Relaxed crystal structures

Sr24Nb15O60(PO4) (R3m), relaxed in r2SCAN:
{"group": "R3m", "cell": {"a": 11.782, "c": 40.164}, "sites": [["Sr", "3a", 0, 0, 0], ["Sr", "3a", 0, 0, 0.0971], ["Sr", "3a", 0, 0, 0.1988], ["Sr", "3a", 0, 0, 0.4979], ["Sr", "3a", 0, 0, 0.5969], ["Sr", "3a", 0, 0, 0.6951], ["Sr", "9b", 0.1664, 0.8336, 0.3322], ["Sr", "9b", 0.1657, 0.8343, 0.5275], ["Sr", "9b", 0.1682, 0.8318, 0.4303], ["Sr", "9b", 0.1683, 0.8317, 0.8335], ["Sr", "9b", 0.1702, 0.8298, 0.0273], ["Sr", "9b", 0.1715, 0.8285, 0.9309], ["Nb", "3a", 0, 0, 0.3938], ["Nb", "3a", 0, 0, 0.7998], ["Nb", "3a", 0, 0, 0.8955], ["Nb", "9b", 0.1647, 0.8353, 0.1321], ["Nb", "9b", 0.1655, 0.8345, 0.6323], ["Nb", "9b", 0.1674, 0.8326, 0.7284], ["Nb", "9b", 0.169, 0.831, 0.2283], ["P", "3a", 0, 0, 0.2994], ["O", "3a", 0, 0, 0.2608], ["O", "3a", 0, 0, 0.4391], ["O", "3a", 0, 0, 0.7543], ["O", "3a", 0, 0, 0.9411], ["O", "9b", 0.0808, 0.9192, 0.1494], ["O", "9b", 0.0811, 0.9189, 0.6483], ["O", "9b", 0.0861, 0.9139, 0.3795], ["O", "9b", 0.0858, 0.9142, 0.8805], ["O", "9b", 0.1602, 0.8398, 0.0865], ["O", "9b", 0.1616, 0.8384, 0.5869], ["O", "9b", 0.1686, 0.8314, 0.774], ["O", "9b", 0.1768, 0.8232, 0.2735], ["O", "9b", 0.2476, 0.7524, 0.4813], ["O", "9b", 0.2522, 0.7478, 0.7124], ["O", "9b", 0.2525, 0.7475, 0.2108], ["O", "9b", 0.2613, 0.7387, 0.9788], ["O", "18c", 0.0035, 0.2529, 0.48], ["O", "18c", 0.0054, 0.2581, 0.9804], ["O", "18c", 0.0852, 0.4145, 0.38], ["O", "18c", 0.0875, 0.4169, 0.8811]]}

Sr24Nb15SbO64 (R3m), relaxed in r2SCAN:
{"group": "R3m", "cell": {"a": 11.854, "c": 40.212}, "sites": [["Sr", "3a", 0, 0, 0], ["Sr", "3a", 0, 0, 0.0972], ["Sr", "3a", 0, 0, 0.1945], ["Sr", "3a", 0, 0, 0.4998], ["Sr", "3a", 0, 0, 0.5972], ["Sr", "3a", 0, 0, 0.6945], ["Sr", "9b", 0.1663, 0.8337, 0.0278], ["Sr", "9b", 0.1664, 0.8336, 0.5278], ["Sr", "9b", 0.1666, 0.8334, 0.3332], ["Sr", "9b", 0.1666, 0.8334, 0.8333], ["Sr", "9b", 0.1666, 0.8334, 0.9305], ["Sr", "9b", 0.1677, 0.8323, 0.4308], ["Nb", "3a", 0, 0, 0.2993], ["Nb", "3a", 0, 0, 0.7994], ["Nb", "3a", 0, 0, 0.8953], ["Nb", "9b", 0.1664, 0.8336, 0.7285], ["Nb", "9b", 0.1666, 0.8334, 0.1325], ["Nb", "9b", 0.1667, 0.8333, 0.2285], ["Nb", "9b", 0.1666, 0.8334, 0.6325], ["Sb", "3a", 0, 0, 0.3952], ["O", "3a", 0, 0, 0.2538], ["O", "3a", 0, 0, 0.4414], ["O", "3a", 0, 0, 0.7539], ["O", "3a", 0, 0, 0.9407], ["O", "9b", 0.0814, 0.9186, 0.1477], ["O", "9b", 0.0814, 0.9186, 0.6476], ["O", "9b", 0.0853, 0.9147, 0.8802], ["O", "9b", 0.0866, 0.9134, 0.3803], ["O", "9b", 0.1657, 0.8343, 0.0871], ["O", "9b", 0.1657, 0.8343, 0.774], ["O", "9b", 0.1668, 0.8332, 0.274], ["O", "9b", 0.1666, 0.8334, 0.5871], ["O", "9b", 0.2482, 0.7518, 0.4812], ["O", "9b", 0.2482, 0.7518, 0.9811], ["O", "9b", 0.2519, 0.7481, 0.2134], ["O", "9b", 0.2518, 0.7482, 0.7135], ["O", "18c", 0.0037, 0.2525, 0.4809], ["O", "18c", 0.0038, 0.252, 0.9809], ["O", "18c", 0.0853, 0.4149, 0.8802], ["O", "18c", 0.0857, 0.4152, 0.38]]}

Sr24Nb15O60(AsO4) (R3m), relaxed in r2SCAN:
{"group": "R3m", "cell": {"a": 11.808, "c": 40.193}, "sites": [["Sr", "3a", 0, 0, 0], ["Sr", "3a", 0, 0, 0.0972], ["Sr", "3a", 0, 0, 0.1972], ["Sr", "3a", 0, 0, 0.4987], ["Sr", "3a", 0, 0, 0.5972], ["Sr", "3a", 0, 0, 0.6949], ["Sr", "9b", 0.166, 0.834, 0.5276], ["Sr", "9b", 0.1666, 0.8334, 0.3327], ["Sr", "9b", 0.1677, 0.8323, 0.4304], ["Sr", "9b", 0.1678, 0.8322, 0.8334], ["Sr", "9b", 0.1688, 0.8312, 0.0276], ["Sr", "9b", 0.1686, 0.8314, 0.9306], ["Nb", "3a", 0, 0, 0.3944], ["Nb", "3a", 0, 0, 0.7997], ["Nb", "3a", 0, 0, 0.8953], ["Nb", "9b", 0.1653, 0.8347, 0.1324], ["Nb", "9b", 0.166, 0.834, 0.6325], ["Nb", "9b", 0.1672, 0.8328, 0.7285], ["Nb", "9b", 0.1683, 0.8317, 0.2285], ["As", "3a", 0, 0, 0.2995], ["O", "3a", 0, 0, 0.2575], ["O", "3a", 0, 0, 0.4398], ["O", "3a", 0, 0, 0.7542], ["O", "3a", 0, 0, 0.9408], ["O", "9b", 0.081, 0.919, 0.149], ["O", "9b", 0.0812, 0.9188, 0.6481], ["O", "9b", 0.0858, 0.9142, 0.3799], ["O", "9b", 0.0856, 0.9144, 0.8803], ["O", "9b", 0.1621, 0.8379, 0.0868], ["O", "9b", 0.1642, 0.8358, 0.587], ["O", "9b", 0.168, 0.832, 0.774], ["O", "9b", 0.1742, 0.8258, 0.2737], ["O", "9b", 0.2478, 0.7522, 0.4813], ["O", "9b", 0.2524, 0.7476, 0.2117], ["O", "9b", 0.2521, 0.7479, 0.7129], ["O", "9b", 0.2547, 0.7453, 0.9798], ["O", "18c", 0.0036, 0.2526, 0.4804], ["O", "18c", 0.0048, 0.2554, 0.9807], ["O", "18c", 0.0852, 0.4146, 0.3801], ["O", "18c", 0.0862, 0.4157, 0.8808]]}

Sr24Nb15VO64 (R3m), relaxed in r2SCAN:
{"group": "R3m", "cell": {"a": 11.814, "c": 40.195}, "sites": [["Sr", "3a", 0, 0, 0], ["Sr", "3a", 0, 0, 0.0973], ["Sr", "3a", 0, 0, 0.1966], ["Sr", "3a", 0, 0, 0.4989], ["Sr", "3a", 0, 0, 0.5972], ["Sr", "3a", 0, 0, 0.6949], ["Sr", "9b", 0.1659, 0.8341, 0.3329], ["Sr", "9b", 0.166, 0.834, 0.5277], ["Sr", "9b", 0.1674, 0.8326, 0.8336], ["Sr", "9b", 0.1676, 0.8324, 0.0278], ["Sr", "9b", 0.1675, 0.8325, 0.4305], ["Sr", "9b", 0.1696, 0.8304, 0.9309], ["Nb", "3a", 0, 0, 0.3946], ["Nb", "3a", 0, 0, 0.7997], ["Nb", "3a", 0, 0, 0.8956], ["Nb", "9b", 0.1655, 0.8345, 0.1325], ["Nb", "9b", 0.1658, 0.8342, 0.6325], ["Nb", "9b", 0.1671, 0.8329, 0.7286], ["Nb", "9b", 0.1681, 0.8319, 0.2285], ["V", "3a", 0, 0, 0.2999], ["O", "3a", 0, 0, 0.2576], ["O", "3a", 0, 0, 0.4399], ["O", "3a", 0, 0, 0.7542], ["O", "3a", 0, 0, 0.941], ["O", "9b", 0.081, 0.919, 0.1488], ["O", "9b", 0.0812, 0.9188, 0.6482], ["O", "9b", 0.0859, 0.9141, 0.3802], ["O", "9b", 0.0856, 0.9144, 0.8806], ["O", "9b", 0.1625, 0.8375, 0.087], ["O", "9b", 0.1632, 0.8368, 0.5871], ["O", "9b", 0.1678, 0.8322, 0.7741], ["O", "9b", 0.1727, 0.8273, 0.2738], ["O", "9b", 0.2479, 0.7521, 0.4814], ["O", "9b", 0.2523, 0.7477, 0.212], ["O", "9b", 0.2521, 0.7479, 0.713], ["O", "9b", 0.254, 0.746, 0.9806], ["O", "18c", 0.0036, 0.2526, 0.4805], ["O", "18c", 0.0046, 0.2551, 0.9807], ["O", "18c", 0.0851, 0.4145, 0.3802], ["O", "18c", 0.0867, 0.4161, 0.8808]]}

Sr24TaNb15O64 (R3m), relaxed in r2SCAN:
{"group": "R3m", "cell": {"a": 11.856, "c": 40.192}, "sites": [["Sr", "3a", 0, 0, 0], ["Sr", "3a", 0, 0, 0.0972], ["Sr", "3a", 0, 0, 0.1945], ["Sr", "3a", 0, 0, 0.5], ["Sr", "3a", 0, 0, 0.5972], ["Sr", "3a", 0, 0, 0.6945], ["Sr", "9b", 0.1665, 0.8335, 0.0278], ["Sr", "9b", 0.1665, 0.8335, 0.3334], ["Sr", "9b", 0.1668, 0.8332, 0.4306], ["Sr", "9b", 0.1667, 0.8333, 0.5278], ["Sr", "9b", 0.1666, 0.8334, 0.8333], ["Sr", "9b", 0.1667, 0.8333, 0.9306], ["Ta", "3a", 0, 0, 0.3953], ["Nb", "3a", 0, 0, 0.2992], ["Nb", "3a", 0, 0, 0.7993], ["Nb", "3a", 0, 0, 0.8952], ["Nb", "9b", 0.1667, 0.8333, 0.1326], ["Nb", "9b", 0.1666, 0.8334, 0.2286], ["Nb", "9b", 0.1667, 0.8333, 0.6326], ["Nb", "9b", 0.1666, 0.8334, 0.7286], ["O", "3a", 0, 0, 0.2538], ["O", "3a", 0, 0, 0.4408], ["O", "3a", 0, 0, 0.7538], ["O", "3a", 0, 0, 0.9407], ["O", "9b", 0.0815, 0.9185, 0.1476], ["O", "9b", 0.0814, 0.9186, 0.6476], ["O", "9b", 0.0853, 0.9147, 0.3802], ["O", "9b", 0.0852, 0.9148, 0.8802], ["O", "9b", 0.1665, 0.8335, 0.274], ["O", "9b", 0.1668, 0.8332, 0.0871], ["O", "9b", 0.1667, 0.8333, 0.5871], ["O", "9b", 0.1666, 0.8334, 0.774], ["O", "9b", 0.2481, 0.7519, 0.481], ["O", "9b", 0.2481, 0.7519, 0.981], ["O", "9b", 0.2519, 0.7481, 0.2135], ["O", "9b", 0.2519, 0.7481, 0.7135], ["O", "18c", 0.0038, 0.252, 0.481], ["O", "18c", 0.0038, 0.2519, 0.981], ["O", "18c", 0.0853, 0.4148, 0.3802], ["O", "18c", 0.0853, 0.4148, 0.8802]]}
